Relaxed structures from a DFT study of an O vacancy holding one H in amorphous In-Ga-Zn oxide (In:Ga:Zn = 2:1:2)

They can include metastable forms and reference structures, such as a clean host or a free molecule. Learned potentials proposed many of the starting structures, and made any amorphous part.

A periodic cell (Ga14HIn28O90Zn28, charge +1), relaxed in r2SCAN:
161
Lattice="12.7584 0 0 0 12.7584 0 0 0 12.7584" pbc="T T T"
O 3.673 1.711 0.025
O 3.191 8.349 0.11
Zn 11.267 2.941 0.211
Zn 4.585 6.87 0.193
Zn 4.422 10.062 0.153
In 0.638 5.651 0.324
In 8.442 5.421 0.432
O 9.022 0.431 0.535
Ga 0.561 11.861 0.455
Zn 10.19 10.599 0.621
In 5.886 2.722 0.718
O 10.855 8.592 0.749
O 9.6 3.771 1.006
O 6.094 10.922 1.12
In 7.339 9.112 1.215
O 1.613 2.771 1.413
Zn 12.651 8.953 1.431
O 11.69 11.701 1.363
O 8.266 7.149 1.597
O 1.851 12.574 1.592
O 0.929 7.231 1.703
O 11.399 1.93 1.979
O 4.446 3.398 2.004
O 4.12 6.477 1.952
In 9.073 1.85 2.099
O 12.437 4.823 2.11
O 3.649 10.123 2.082
In 3.199 1.606 2.189
In 2.78 8.123 2.251
O 9.037 9.953 2.268
O 7.062 2.149 2.372
Ga 11.388 0.197 2.637
Zn 0.208 3.018 2.642
Zn 10.55 4.369 2.6
In 9.928 8.047 2.688
Ga 2.259 11.201 2.695
Ga 4.76 5.013 2.822
O 0.98 9.909 2.775
O 6.595 5.181 3.053
In 5.357 10.842 3.09
O 4.447 0.136 3.175
O 6.345 8.706 3.183
Zn 12.54 6.567 3.261
Zn 7.203 6.946 3.35
O 9.725 0.268 3.5
O 10.482 6.028 3.48
Zn 8.737 11.281 3.55
O 11.733 8.41 3.596
Zn 6.154 1.019 3.659
O 9.379 3.225 3.826
O 6.96 11.952 3.977
O 12.548 12.445 3.992
Zn 7.425 3.796 4.144
O 3.05 2.05 4.344
O 3.052 8.077 4.31
In 12.29 10.262 4.337
O 3.985 4.974 4.495
O 2.486 11.508 4.484
O 12.456 2.707 4.629
O 8.814 7.648 4.598
O 0.738 6.18 4.918
Ga 3.213 0.343 5.039
Zn 2.796 6.326 5.001
O 10.247 10.691 4.974
O 6.246 2.422 5.069
Ga 9.608 5.999 5.113
O 4.939 10.204 5.097
Zn 6.055 8.569 5.174
Ga 0.13 0.96 5.269
Zn 0.32 4.39 5.442
In 2.954 9.747 5.505
In 10.363 2.902 5.625
In 4.291 3.263 5.588
O 8.068 5.127 5.558
Zn 9.811 12.493 5.564
Zn 9.307 9.14 5.857
O 0.809 9.554 5.9
In 6.36 11.513 6.018
O 11.017 4.933 6.092
O 7.46 9.68 6.084
O 4.652 0.102 6.211
O 1.638 0.623 6.206
O 11.271 0.877 6.301
Zn 0.582 7.547 6.27
O 8.098 0.005 6.462
Zn 7.307 1.961 6.629
O 1.83 3.834 6.556
H 10.578 8.627 6.808
O 2.439 6.752 6.935
O 5.58 7.568 6.911
O 8.959 2.782 7.097
O 5.561 4.252 7.108
In 6.947 5.809 7.193
Zn 1.773 2.06 7.517
O 3.772 2.351 7.632
O 3.112 9.727 7.67
Ga 2.007 5.148 7.811
O 8.281 7.357 7.771
Ga 4.677 0.728 7.936
Zn 11.37 5.068 8.009
In 0.931 10.001 7.972
Ga 11.661 0.416 8.143
O 0.054 8.05 8.075
In 7.042 9.063 8.09
In 3.822 7.699 8.207
O 6.036 11.126 8.156
O 6.442 1.215 8.337
Zn 10.857 8.313 8.406
O 0.181 1.683 8.514
O 12.263 11.469 8.476
In 8.089 12.265 8.51
Ga 4.671 3.701 8.609
O 8.734 10.293 8.615
O 0.466 5.168 8.773
Zn 9.45 2.64 8.923
O 3.481 5.064 8.923
O 10.013 0.58 8.962
O 10.523 6.457 9.132
O 3.645 0.008 9.244
O 7.449 5.329 9.302
O 10.997 3.708 9.363
In 4.231 10.743 9.357
Ga 8.701 6.668 9.54
O 5.216 8.8 9.475
Zn 0.523 6.914 9.613
O 2.516 7.399 9.916
O 1.444 10.107 9.958
O 5.341 3.237 10.217
O 10.983 9.035 10.248
In 12.722 2.772 10.297
O 7.804 8.172 10.318
In 6.74 1.68 10.411
O 8.616 2.455 10.631
In 9.149 10.032 10.594
In 12.394 10.982 10.611
O 7.818 12.43 10.593
Zn 3.218 5.751 10.736
Zn 6.391 4.798 10.795
Zn 10.771 5.024 10.766
O 1.937 2.402 10.863
Ga 6.069 7.952 10.898
O 5.135 6.343 11.133
In 9.763 0.695 11.25
In 2.89 0.368 11.252
O 3.929 11.168 11.406
O 10.561 11.461 11.437
O 0.186 7.171 11.541
In 1.76 8.738 11.483
O 0.89 12.523 11.545
O 11.511 1.68 11.588
O 9.523 6.244 11.571
Zn 11.017 7.758 11.765
O 12.23 4.329 11.902
O 6.194 1.089 12.296
O 2.5 4.941 12.315
Ga 2.423 3.091 12.508
O 8.352 10.256 12.468
O 6.728 4.45 12.649
O 5.849 8.482 12.628
O 0.506 10.055 12.615
In 7.296 12.143 12.711

A periodic cell (Ga14HIn28O90Zn28, charge +1), relaxed in HSE06:
161
Lattice="12.7584 0 0 0 12.7584 0 0 0 12.7584" pbc="T T T"
O 3.182 8.36 0.12
Zn 11.264 2.945 0.215
Zn 4.592 6.906 0.205
Zn 4.416 10.074 0.152
In 0.652 5.639 0.323
In 8.502 5.44 0.415
O 9.002 0.453 0.539
Ga 0.555 11.842 0.454
Zn 10.186 10.59 0.621
In 6.002 2.78 0.759
O 10.851 8.596 0.756
O 9.605 3.776 1.022
O 6.093 10.937 1.117
In 7.333 9.127 1.211
O 1.65 2.759 1.427
Zn 12.651 8.943 1.448
O 11.682 11.705 1.357
O 8.268 7.154 1.579
O 1.835 12.556 1.592
O 0.94 7.221 1.703
O 4.473 3.392 1.947
O 11.406 1.922 1.988
O 4.11 6.475 1.953
In 9.104 1.85 2.116
O 12.453 4.812 2.108
O 3.646 10.121 2.09
In 3.24 1.586 2.15
In 2.78 8.122 2.256
O 9.022 9.943 2.267
O 7.108 2.172 2.417
Ga 11.395 0.187 2.64
Zn 0.231 3.006 2.634
Zn 10.572 4.363 2.611
In 9.919 8.05 2.685
Ga 2.254 11.198 2.698
Ga 4.734 4.998 2.81
O 0.976 9.914 2.794
O 4.477 0.14 3.127
O 6.561 5.173 3.079
In 5.351 10.859 3.081
O 6.341 8.704 3.169
Zn 12.544 6.565 3.262
Zn 7.191 6.939 3.305
O 9.732 0.263 3.498
O 10.48 6.035 3.469
Zn 8.738 11.281 3.542
O 11.726 8.419 3.571
Zn 6.161 1.022 3.67
O 9.4 3.229 3.839
O 6.957 11.946 3.983
O 12.536 12.432 4.003
Zn 7.434 3.796 4.154
O 3.114 2.043 4.327
O 3.037 8.091 4.314
In 12.286 10.251 4.342
O 3.94 4.941 4.468
O 2.515 11.523 4.477
O 12.455 2.701 4.635
O 8.815 7.638 4.585
O 0.738 6.185 4.925
Zn 2.801 6.331 5.003
O 10.248 10.685 4.966
Ga 3.211 0.358 5.051
O 6.26 2.419 5.092
Ga 9.603 5.99 5.097
O 4.934 10.215 5.083
Zn 6.051 8.588 5.165
Ga 0.115 0.955 5.268
Zn 0.321 4.393 5.448
In 2.955 9.763 5.498
In 10.376 2.906 5.627
In 4.316 3.264 5.581
O 8.068 5.135 5.575
Zn 9.814 12.481 5.575
Zn 9.294 9.133 5.839
O 0.818 9.579 5.902
In 6.355 11.511 6.015
O 11.008 4.929 6.081
O 7.45 9.686 6.088
O 4.653 0.095 6.212
O 1.635 0.645 6.187
O 11.271 0.869 6.306
Zn 0.604 7.562 6.271
O 8.096 12.733 6.483
Zn 7.33 1.928 6.641
O 1.808 3.836 6.577
H 10.56 8.637 6.819
O 2.459 6.756 6.942
O 5.562 7.578 6.909
O 8.985 2.752 7.089
O 5.52 4.298 7.1
In 6.93 5.824 7.189
Zn 1.765 2.063 7.516
O 3.784 2.347 7.615
O 3.105 9.745 7.672
Ga 2.006 5.157 7.813
O 8.24 7.375 7.777
Ga 4.68 0.728 7.933
Zn 11.37 5.076 8.002
In 0.928 10.013 7.973
Ga 11.652 0.404 8.147
O 0.055 8.076 8.065
In 7.026 9.074 8.078
O 6.023 11.129 8.144
In 3.817 7.732 8.201
O 6.439 1.207 8.351
Zn 10.865 8.307 8.419
O 0.175 1.659 8.525
O 12.263 11.464 8.481
In 8.071 12.262 8.534
Ga 4.66 3.701 8.598
O 0.454 5.23 8.737
O 8.68 10.295 8.664
Zn 9.473 2.627 8.924
O 3.446 5.021 8.947
O 10.005 0.559 8.967
O 10.494 6.454 9.114
O 3.654 0.004 9.243
O 7.44 5.338 9.288
O 11.023 3.701 9.355
In 4.258 10.753 9.351
Ga 8.686 6.673 9.521
O 5.237 8.806 9.466
Zn 0.556 6.951 9.602
O 2.545 7.413 9.918
O 1.382 10.064 9.965
O 5.361 3.247 10.191
In 12.7 2.725 10.312
O 10.966 9.033 10.261
In 6.733 1.69 10.424
O 7.817 8.141 10.364
O 8.612 2.436 10.616
In 9.136 10.004 10.616
In 12.367 10.966 10.612
O 7.776 12.456 10.606
Zn 10.814 5.032 10.745
Zn 3.224 5.75 10.741
Zn 6.385 4.809 10.79
O 1.902 2.381 10.862
Ga 6.071 7.953 10.898
O 5.137 6.352 11.147
In 2.854 0.346 11.233
In 9.741 0.685 11.254
O 3.901 11.147 11.381
O 10.539 11.456 11.424
O 0.205 7.165 11.543
In 1.758 8.74 11.496
O 0.869 12.492 11.538
O 11.475 1.675 11.595
O 9.581 6.238 11.583
Zn 11.036 7.755 11.777
O 12.243 4.317 11.908
O 6.219 1.15 12.333
O 2.488 4.913 12.306
Ga 2.42 3.061 12.499
O 8.336 10.279 12.472
O 6.793 4.48 12.639
O 5.849 8.503 12.621
O 0.502 10.041 12.627
In 7.284 12.17 12.721
O 3.624 1.647 12.75

A periodic cell (Ga14HIn28O90Zn28, charge -1), relaxed in r2SCAN:
161
Lattice="12.7584 0 0 0 12.7584 0 0 0 12.7584" pbc="T T T"
O 3.709 1.789 0.142
O 3.086 8.316 0.143
Zn 11.214 2.892 0.21
Zn 4.503 6.895 0.243
Zn 4.345 10.112 0.163
In 0.53 5.662 0.337
O 9.109 0.456 0.449
In 8.352 5.344 0.434
Zn 10.241 10.631 0.51
Ga 0.622 11.88 0.484
In 5.775 2.655 0.667
O 10.822 8.619 0.673
O 9.558 3.759 1.05
In 7.329 9.256 1.037
O 6.072 11.062 1.033
O 11.699 11.747 1.293
O 1.592 2.821 1.443
O 8.179 7.207 1.361
Zn 12.606 8.955 1.4
O 0.866 7.229 1.708
O 1.83 12.615 1.695
O 11.357 1.937 1.967
O 4.164 6.501 2.043
O 7.004 1.836 2.139
In 9.044 1.849 2.085
O 4.432 3.39 2.059
O 12.289 4.874 2.136
O 3.605 10.144 2.066
O 9.036 10.035 2.167
In 3.153 1.639 2.279
In 2.719 8.134 2.278
Ga 11.401 0.208 2.608
Zn 0.141 3.073 2.612
In 9.793 8.081 2.564
Zn 10.419 4.451 2.683
O 0.949 9.915 2.736
Ga 2.237 11.197 2.75
O 6.251 8.826 2.848
Ga 4.768 4.977 2.871
Zn 6.936 6.977 2.947
O 6.628 5.125 2.967
In 5.331 10.893 3.02
O 4.429 0.15 3.212
Zn 12.446 6.58 3.319
O 11.626 8.445 3.443
O 9.73 0.278 3.456
O 10.281 6.138 3.517
Zn 8.772 11.263 3.558
Zn 6.164 1.045 3.676
O 9.306 3.22 3.858
O 6.979 11.936 3.938
O 12.535 12.4 3.969
O 8.312 7.768 4.244
Zn 7.466 3.996 4.323
O 2.919 8.093 4.334
In 12.249 10.224 4.293
O 3.046 2.051 4.382
O 12.609 2.626 4.49
O 2.529 11.451 4.531
O 4.102 4.989 4.588
O 0.804 6.093 4.848
Zn 6.732 8.88 4.762
O 6.254 2.522 4.987
Zn 2.83 6.31 4.997
O 5.072 10.103 5.027
O 10.206 10.788 5.028
Ga 3.232 0.325 5.056
Ga 9.366 6.503 5.122
Ga 0.182 0.947 5.213
Zn 0.532 4.24 5.444
Zn 9.782 12.667 5.497
In 10.375 2.958 5.637
In 3.002 9.723 5.594
In 4.268 3.232 5.679
O 8.122 5.285 5.687
O 0.675 9.471 5.891
In 6.363 11.548 5.971
H 10.478 7.08 6.087
O 4.699 0.158 6.162
O 1.657 0.596 6.19
Zn 0.68 7.464 6.249
O 7.561 9.761 6.241
O 11.319 0.951 6.27
O 11.541 4.489 6.258
O 8.089 0.12 6.396
O 2.082 3.752 6.572
Zn 7.176 2.238 6.699
Zn 9.479 9.845 6.672
O 2.451 6.669 6.967
O 8.928 2.873 7.102
O 5.806 4.079 7.207
In 7.084 5.801 7.435
O 5.697 7.418 7.438
In 12.052 9.824 7.512
Zn 1.959 1.908 7.598
O 3.284 9.61 7.6
O 3.918 2.197 7.697
Ga 2.104 5.056 7.862
O 8.499 7.501 7.884
Zn 10.507 7.55 7.915
Ga 4.865 0.421 8.016
O 12.51 7.736 7.967
Ga 11.711 0.558 8.111
Zn 11.601 4.739 8.102
O 5.986 11.497 8.091
In 6.9 9.056 8.18
In 3.789 7.679 8.291
O 6.502 1.359 8.405
O 8.639 10.424 8.515
O 12.38 11.641 8.487
In 8.022 12.425 8.453
O 0.341 1.658 8.578
Ga 4.759 3.573 8.643
O 10.046 0.624 8.903
Zn 9.479 2.642 8.886
O 3.608 4.993 8.934
O 0.649 4.977 8.951
O 10.438 5.968 9.079
O 3.554 12.748 9.246
In 3.515 10.645 9.442
O 11.126 3.432 9.455
O 7.519 5.51 9.485
Zn 0.426 6.836 9.566
O 4.975 9.039 9.596
Ga 8.821 6.87 9.798
O 2.414 7.297 9.922
O 1.492 9.979 9.876
O 10.227 8.34 10.109
O 5.39 3.288 10.307
O 7.535 8.324 10.262
In 6.898 1.84 10.44
In 0.102 2.718 10.391
In 9.152 10.053 10.472
In 12.742 11.248 10.527
O 7.958 12.516 10.563
O 8.788 2.536 10.684
Zn 10.637 4.805 10.738
Zn 3.167 5.674 10.72
Zn 6.31 4.939 10.824
O 2.088 2.467 10.925
Ga 5.843 8.093 10.904
In 9.892 0.633 11.174
O 5.026 6.417 11.175
O 10.753 11.311 11.212
In 3.093 0.481 11.31
O 0.08 7.159 11.512
In 1.669 8.662 11.481
O 3.77 11.229 11.494
O 9.481 6.117 11.607
O 1.07 12.642 11.631
O 11.634 1.567 11.662
Zn 10.911 7.657 11.778
O 12.188 4.281 11.942
O 6.085 1.063 12.135
O 2.458 5.004 12.377
O 8.409 10.376 12.363
Ga 2.445 3.166 12.597
O 0.525 10.104 12.59
O 6.633 4.403 12.653
O 5.714 8.573 12.651
In 7.328 12.261 12.675

A periodic cell (Ga14HIn28O90Zn28, charge -1), relaxed in HSE06:
161
Lattice="12.7584 0 0 0 12.7584 0 0 0 12.7584" pbc="T T T"
O 3.716 1.78 0.132
Zn 11.202 2.891 0.212
O 3.082 8.338 0.159
Zn 4.348 10.134 0.174
In 0.529 5.658 0.336
Zn 4.513 6.939 0.259
O 9.093 0.472 0.445
In 8.365 5.347 0.413
Zn 10.246 10.609 0.499
Ga 0.619 11.859 0.494
In 5.798 2.669 0.674
O 10.814 8.606 0.667
In 7.33 9.262 1.031
O 6.092 11.074 1.038
O 9.55 3.772 1.058
O 11.69 11.748 1.29
O 8.181 7.198 1.35
Zn 12.602 8.938 1.409
O 1.614 2.796 1.466
O 0.878 7.221 1.708
O 1.833 12.6 1.691
O 11.351 1.938 1.969
O 4.431 3.403 2.025
O 4.156 6.512 2.048
In 9.044 1.861 2.083
O 12.295 4.873 2.133
O 3.614 10.143 2.082
O 7.014 1.874 2.161
O 9.028 10.022 2.155
In 3.182 1.637 2.277
In 2.717 8.139 2.287
Ga 11.388 0.208 2.598
Zn 0.145 3.068 2.607
In 9.788 8.079 2.559
Zn 10.421 4.462 2.688
O 0.951 9.929 2.737
O 6.262 8.835 2.836
Ga 2.248 11.199 2.757
Ga 4.748 4.979 2.868
Zn 6.948 6.973 2.935
O 6.598 5.131 3.005
In 5.34 10.896 3.018
O 4.44 0.146 3.186
Zn 12.452 6.581 3.324
O 9.72 0.288 3.443
O 11.625 8.459 3.407
O 10.28 6.152 3.52
Zn 8.769 11.269 3.534
Zn 6.167 1.043 3.672
O 9.321 3.225 3.864
O 6.975 11.925 3.956
O 12.514 12.401 3.964
O 8.313 7.77 4.234
Zn 7.468 4.002 4.345
O 2.906 8.111 4.342
In 12.244 10.223 4.276
O 3.113 2.054 4.384
O 12.614 2.627 4.492
O 2.547 11.463 4.533
O 4.059 4.972 4.568
Zn 6.736 8.885 4.749
O 0.799 6.111 4.865
O 6.28 2.506 5.012
Zn 2.828 6.323 5.007
O 5.071 10.1 5.016
O 10.201 10.79 4.992
Ga 3.241 0.336 5.065
Ga 9.359 6.511 5.127
Ga 0.173 0.944 5.201
Zn 0.535 4.249 5.455
Zn 9.799 12.66 5.487
In 10.397 2.963 5.626
In 3.008 9.739 5.593
In 4.305 3.248 5.686
O 8.115 5.304 5.702
O 0.656 9.496 5.879
In 6.347 11.525 5.98
H 10.475 7.107 6.079
O 4.703 0.142 6.165
O 1.656 0.617 6.165
O 11.327 0.942 6.272
O 11.54 4.486 6.257
Zn 0.687 7.489 6.265
O 7.546 9.752 6.25
O 8.098 0.084 6.408
Zn 7.264 2.07 6.644
O 2.075 3.764 6.59
Zn 9.464 9.842 6.641
O 2.467 6.686 6.981
O 8.957 2.835 7.074
O 5.711 4.161 7.185
In 7.055 5.799 7.435
O 5.686 7.426 7.47
In 12.018 9.84 7.477
Zn 1.95 1.924 7.579
O 3.276 9.637 7.598
O 3.924 2.188 7.689
Ga 2.111 5.071 7.868
O 8.49 7.483 7.885
Ga 4.869 0.428 8.017
Zn 10.507 7.559 7.958
O 12.508 7.785 7.975
Ga 11.717 0.534 8.112
Zn 11.611 4.745 8.102
O 5.986 11.514 8.084
In 6.925 9.021 8.185
In 3.781 7.721 8.294
O 6.518 1.355 8.399
O 8.609 10.408 8.54
O 12.38 11.616 8.495
In 8.003 12.395 8.47
O 0.348 1.624 8.592
Ga 4.744 3.575 8.633
O 10.05 0.595 8.898
Zn 9.51 2.616 8.867
O 0.641 5.035 8.924
O 3.568 4.952 8.977
O 10.422 5.953 9.078
O 3.579 12.748 9.265
O 11.153 3.42 9.444
O 7.498 5.503 9.474
In 3.516 10.658 9.459
Zn 0.454 6.873 9.558
O 4.967 9.058 9.603
Ga 8.805 6.843 9.791
O 2.432 7.32 9.933
O 1.517 9.991 9.919
O 10.213 8.326 10.104
O 5.411 3.284 10.279
O 7.524 8.302 10.261
In 6.904 1.845 10.429
In 0.082 2.666 10.407
In 9.152 10.032 10.474
In 12.74 11.233 10.53
O 7.949 12.52 10.566
O 8.793 2.512 10.654
Zn 10.667 4.806 10.724
Zn 3.161 5.685 10.737
Zn 6.287 4.942 10.823
Ga 5.833 8.101 10.899
O 2.051 2.442 10.96
In 9.876 0.621 11.167
O 5.022 6.43 11.193
O 10.749 11.296 11.195
In 3.065 0.476 11.318
O 0.089 7.162 11.52
In 1.671 8.665 11.502
O 3.772 11.249 11.505
O 9.482 6.105 11.595
O 1.052 12.618 11.637
O 11.602 1.558 11.665
Zn 10.911 7.646 11.77
O 12.186 4.274 11.95
O 6.133 1.099 12.149
O 2.433 4.987 12.382
O 8.404 10.376 12.351
Ga 2.445 3.153 12.614
O 6.655 4.404 12.648
O 5.719 8.596 12.642
O 0.512 10.092 12.597
In 7.33 12.265 12.665

A periodic cell (Ga14In28O91Zn28), relaxed in r2SCAN:
161
Lattice="12.7584 0 0 0 12.7584 0 0 0 12.7584" pbc="T T T"
Zn 12.61 1.817 0.023
O 3.073 8.459 0.043
Zn 4.279 6.828 0.091
O 3.744 1.817 0.2
In 0.488 5.508 0.238
Zn 4.418 10.097 0.164
O 9.12 0.397 0.375
Zn 10.21 10.601 0.492
In 8.062 5.376 0.602
O 10.738 8.531 0.611
In 5.752 2.62 0.729
O 9.435 3.844 0.905
Ga 0.736 11.512 0.926
In 7.322 9.182 1.092
O 6.162 11.014 1.128
O 1.424 2.658 1.285
Zn 12.573 8.84 1.313
O 11.666 11.618 1.392
O 8.189 7.231 1.482
O 0.906 7.193 1.586
O 11.495 1.764 1.736
In 9.124 1.899 1.887
O 4.092 6.511 1.916
O 1.899 12.683 1.967
O 7.058 1.786 2.116
O 12.351 4.844 2.062
O 9.025 10.04 2.138
O 3.745 10.122 2.114
O 4.44 3.393 2.174
In 2.716 8.168 2.167
In 3.118 1.659 2.333
Zn 10.433 4.539 2.434
O 1.06 10.192 2.483
Ga 11.365 0.15 2.632
Zn 0.029 3.05 2.602
In 9.894 8.117 2.58
Ga 4.77 5.086 2.818
O 6.667 5.196 2.896
Ga 2.551 11.288 2.912
In 5.466 10.735 3.148
Zn 12.542 6.591 3.163
O 6.342 8.749 3.154
O 4.391 0.035 3.338
Zn 7.212 6.997 3.284
O 11.815 8.588 3.259
O 9.701 0.349 3.442
O 10.49 6.174 3.428
Zn 8.758 11.355 3.442
Zn 6.196 0.973 3.63
O 9.358 3.261 3.655
O 6.984 11.913 4.042
O 12.519 12.444 4.01
Zn 7.545 3.99 4.211
O 2.891 8.102 4.212
In 12.388 10.295 4.274
O 3.122 2.07 4.442
O 8.682 7.794 4.371
O 12.44 2.707 4.537
O 4.086 5.116 4.54
O 2.472 11.42 4.724
O 0.683 6.222 4.806
O 6.381 2.482 4.936
O 10.298 10.752 4.897
Zn 2.668 6.342 5.005
Ga 3.239 0.328 5.149
Ga 0.117 1.003 5.237
Ga 9.805 6.335 5.194
Zn 6.283 8.563 5.228
O 4.972 10.079 5.209
In 10.312 2.91 5.483
In 4.454 3.331 5.513
Zn 0.17 4.49 5.49
O 8.197 5.384 5.503
Zn 9.799 12.513 5.55
Zn 9.365 9.209 5.62
In 2.918 9.572 5.622
O 10.987 4.829 5.955
O 0.644 9.474 5.981
In 6.337 11.51 6.073
O 1.619 0.715 6.203
Zn 0.017 7.524 6.182
O 10.691 7.787 6.167
O 7.573 9.689 6.21
O 4.696 0.166 6.306
O 11.25 0.929 6.258
O 8.1 0.038 6.457
Zn 7.293 2.033 6.635
O 1.732 4.057 6.56
O 2.445 6.944 6.885
O 8.95 2.909 7.052
O 5.846 4.16 7.055
O 5.987 7.53 7.121
In 7.282 5.701 7.341
Zn 1.792 2.278 7.362
O 3.809 2.493 7.554
O 12.683 6.198 7.697
O 3.008 9.746 7.706
Ga 1.743 5.398 7.816
Zn 10.979 5.189 7.923
Ga 4.701 0.872 8.019
Ga 11.72 0.637 8.126
In 0.86 10.079 8.088
O 9.349 6.416 8.158
Zn 10.689 7.983 8.177
In 6.925 9.199 8.211
O 6.059 11.177 8.208
O 0.128 2.04 8.326
In 3.837 7.592 8.268
O 6.503 1.294 8.351
Ga 4.714 3.892 8.479
In 8.101 12.267 8.493
O 8.788 10.268 8.61
O 12.498 11.815 8.613
O 3.676 5.388 8.676
Zn 9.618 2.718 8.839
O 12.356 8.668 8.838
O 10.017 0.697 8.862
O 3.657 0.134 9.303
In 3.929 10.803 9.428
O 10.94 4.011 9.452
O 7.299 5.419 9.45
Zn 0.303 6.913 9.547
O 4.966 8.917 9.501
O 1.219 4.88 9.565
Ga 8.702 6.596 9.948
O 2.295 7.476 9.863
O 1.71 10.481 10.041
In 0.108 3.141 10.112
O 5.299 3.261 10.088
O 7.484 8.133 10.069
O 10.1 7.97 10.181
In 6.924 1.917 10.368
Zn 2.831 5.64 10.526
In 9.3 9.847 10.532
O 7.93 12.642 10.525
O 8.9 2.603 10.713
Zn 6.058 4.905 10.816
In 12.723 11.7 10.754
Ga 5.83 8.003 10.868
O 1.936 2.296 11.009
In 9.893 0.61 11.141
O 11.884 1.197 11.062
O 4.855 6.422 11.071
O 10.709 11.27 11.262
In 3.091 0.448 11.406
In 1.594 8.768 11.372
Zn 10.225 4.033 11.487
O 0.016 7.019 11.535
O 4.115 11.343 11.497
O 9.334 5.859 11.625
Zn 10.857 7.359 11.861
O 6.165 1.142 12.101
O 12.185 3.843 12.052
O 1.159 12.626 12.21
O 8.33 10.293 12.29
O 2.487 4.981 12.365
Ga 2.475 3.151 12.541
O 0.409 10.021 12.54
O 6.441 4.398 12.629
O 5.759 8.521 12.606
In 7.288 12.215 12.597

A periodic cell (Ga14HIn28O90Zn28, charge +1), relaxed in r2SCAN:
161
Lattice="12.7584 0 0 0 12.7584 0 0 0 12.7584" pbc="T T T"
O 3.62 1.711 0.089
Zn 4.7 6.833 0.145
O 3.263 8.245 0.125
Zn 4.442 10.031 0.148
Zn 11.28 2.947 0.308
In 0.615 5.677 0.427
O 9.059 0.446 0.479
Ga 0.57 11.808 0.463
In 5.727 2.516 0.614
In 8.168 5.214 0.614
Zn 10.21 10.613 0.58
O 10.869 8.583 0.732
In 7.371 9.158 1.043
O 6.082 10.957 0.984
O 9.579 3.783 1.151
O 11.691 11.694 1.336
O 8.215 7.14 1.415
O 1.548 2.826 1.463
Zn 12.639 8.904 1.529
O 1.811 12.555 1.638
O 0.985 7.216 1.791
O 4.35 6.426 1.946
O 11.379 1.914 2.005
O 4.429 3.264 2.044
In 9.065 1.837 2.119
O 7.02 1.891 2.144
O 3.589 10.095 2.055
In 3.093 1.575 2.249
O 12.263 4.908 2.215
In 2.903 8.027 2.245
O 9.036 9.966 2.176
Ga 11.423 0.18 2.63
In 9.801 8.005 2.635
Zn 0.121 3.096 2.686
Ga 2.224 11.162 2.73
Zn 10.381 4.513 2.81
Ga 4.824 4.862 2.784
O 6.71 5.029 2.824
O 6.179 8.782 2.792
O 0.906 9.933 2.805
Zn 6.872 6.926 2.934
In 5.323 10.876 2.971
O 4.423 0.116 3.143
Zn 12.473 6.571 3.389
O 9.738 0.228 3.457
O 11.644 8.407 3.491
Zn 8.772 11.239 3.527
Zn 6.127 1.03 3.601
O 10.309 6.137 3.803
O 9.319 3.18 3.918
O 6.97 11.909 3.892
O 12.543 12.397 4.006
O 8.227 7.73 4.202
Zn 7.459 3.9 4.259
O 3.064 7.962 4.297
O 2.975 1.974 4.376
In 12.249 10.206 4.375
O 4.15 4.915 4.499
O 2.552 11.402 4.516
O 12.535 2.653 4.584
Zn 6.705 8.858 4.715
O 0.832 6.054 4.902
O 6.241 2.453 4.988
Zn 2.858 6.196 4.987
O 5.089 10.071 5.012
O 10.221 10.702 5.001
Ga 3.171 0.274 5.083
Ga 0.144 0.946 5.248
Ga 9.229 6.556 5.28
In 3.079 9.629 5.481
Zn 9.834 12.577 5.481
In 4.22 3.165 5.628
Zn 0.427 4.254 5.567
O 7.97 5.245 5.641
In 10.386 2.969 5.712
O 0.829 9.403 5.842
In 6.369 11.549 5.918
O 4.674 0.097 6.145
O 1.608 0.525 6.234
O 7.551 9.752 6.199
O 11.287 0.902 6.296
Zn 0.687 7.395 6.257
O 8.108 0.061 6.367
O 11.438 4.593 6.375
Zn 9.515 9.522 6.461
Zn 7.258 2.009 6.586
O 2.041 3.731 6.583
O 9.558 7.533 6.78
O 2.544 6.609 6.965
O 8.89 2.832 7.123
O 5.497 4.068 7.154
In 6.81 5.645 7.262
O 5.78 7.47 7.417
H 10.997 9.61 7.364
Zn 1.861 1.906 7.595
O 3.052 9.589 7.617
O 3.819 2.091 7.701
Ga 2.062 5.028 7.876
In 0.768 9.867 7.883
Ga 4.809 0.404 7.979
Ga 11.719 0.471 8.12
O 0.096 7.832 8.058
In 6.789 9.281 8.125
O 5.902 11.335 8.056
Zn 11.396 5.065 8.191
O 6.495 1.216 8.323
In 3.837 7.627 8.281
Zn 10.879 8.131 8.274
In 8.131 12.388 8.421
O 0.207 1.752 8.531
O 8.624 10.346 8.519
O 12.421 11.562 8.479
Ga 4.601 3.479 8.653
O 10.066 0.616 8.932
Zn 9.45 2.688 8.921
O 0.569 5.008 8.936
O 3.502 4.911 9.016
O 7.489 5.356 9.211
O 10.473 6.469 9.304
O 3.613 12.694 9.307
O 10.952 3.732 9.527
In 3.711 10.633 9.469
O 5.088 8.996 9.555
Zn 0.615 6.814 9.661
Ga 8.727 6.53 9.892
O 1.527 10.032 9.852
O 2.577 7.349 9.973
O 7.73 8.138 9.967
O 11.077 9.124 10.141
O 5.377 3.172 10.241
In 0 2.876 10.305
In 6.795 1.645 10.386
In 9.258 10.171 10.453
O 7.954 12.41 10.528
O 8.634 2.469 10.647
In 12.5 11.05 10.559
Zn 6.396 4.757 10.734
Zn 3.24 5.668 10.787
Ga 6.049 7.969 10.773
O 1.946 2.423 10.916
Zn 10.634 4.912 11.022
O 5.187 6.33 11.042
In 9.848 0.74 11.234
In 2.906 0.396 11.308
O 10.655 11.506 11.391
In 1.847 8.749 11.52
O 3.617 11.071 11.528
O 11.565 1.756 11.621
O 9.118 5.902 11.604
O 0.296 7.183 11.565
O 0.912 12.518 11.573
Zn 11.362 8.125 11.736
O 12.214 4.377 12.024
O 6.032 0.901 12.122
O 8.423 10.246 12.326
O 2.49 4.955 12.395
O 5.885 8.483 12.496
Ga 2.37 3.111 12.573
O 6.535 4.284 12.597
O 0.492 10.002 12.579
In 7.357 12.159 12.649
